Relaxed point defects in PbTeTiO6 (P312)

Each is one defect in a periodic cell, named by the atoms that it adds and removes. Nearby atoms may have rearranged, and its site needn't be the most stable one. Unless it was free, the lattice is the bulk crystal's, which may come from another functional.

One O vacancy (O47Pb8Te8Ti8), relaxed in r2SCAN:
71
Lattice="5.2204 9.0421 0 5.2204 -9.0421 0 0 0 -10.7396" pbc="T T T"
Pb 5.319 0.08 -10.647
O 4.634 -4.408 -9.386
O 1.644 -2.718 -9.174
O 6.881 -2.725 -9.211
O 4.218 -1.622 -9.179
O 1.682 2.794 -9.233
O 4.724 4.518 -9.177
O 9.443 -1.698 -9.112
O 1.994 0.009 -9.148
O 4.314 1.758 -9.096
O 7.272 0.055 -9.01
O 6.879 2.744 -8.929
Te 5.169 -6.096 -8.268
Ti 5.205 -3.044 -8.239
Te 2.637 -1.462 -8.088
Ti 2.578 1.563 -8.056
Te 7.837 -1.512 -8.049
Te 5.206 3.059 -8.026
Ti 5.255 6.058 -8.035
Ti 7.627 1.498 -7.591
O 5.698 -4.632 -7.149
O 3.61 -2.773 -7.068
O 6.26 -1.794 -6.997
O 1.057 -1.711 -6.983
O 3.236 -0.007 -6.989
O 1.029 1.778 -7.005
O 3.581 2.916 -7.012
O 3.593 6.216 -7.014
O 8.472 -0.088 -6.872
O 5.845 4.517 -6.948
O 6.013 1.738 -6.767
O 8.746 2.669 -6.796
Pb 2.714 -4.498 -5.388
Pb 7.691 -4.514 -5.444
Pb 0.084 0.074 -5.386
Pb 5.118 -0.203 -5.334
O 4.241 -7.295 -3.762
O 6.813 -2.746 -3.755
O 9.383 -1.697 -3.809
O 2.061 -0.059 -3.763
O 4.27 1.707 -3.763
O 1.601 2.749 -3.764
O 6.826 2.844 -3.773
O 4.548 4.483 -3.816
O 4.66 -4.563 -3.743
O 1.61 -2.766 -3.736
O 4.173 -1.804 -3.712
O 7.18 0.005 -3.739
Ti 5.165 6.017 -2.798
Te 5.244 -6.057 -2.674
Te 7.811 -1.483 -2.694
Ti 2.642 1.478 -2.679
Ti 7.829 1.534 -2.688
Te 5.218 3.021 -2.721
Ti 5.238 -3.042 -2.595
Te 2.603 -1.53 -2.636
O 5.763 4.528 -1.657
O 3.668 -6.254 -1.579
O 5.881 -4.582 -1.594
O 3.554 -2.824 -1.556
O 8.815 -2.74 -1.634
O 6.246 -1.728 -1.578
O 3.212 -0.054 -1.565
O 8.446 -0.017 -1.611
O 0.991 1.695 -1.612
O 6.228 1.815 -1.599
O 3.644 2.782 -1.622
O 6.199 7.337 -1.593
Pb 5.286 8.913 -0.115
Pb 2.687 4.53 -0.01
Pb 7.747 4.553 0
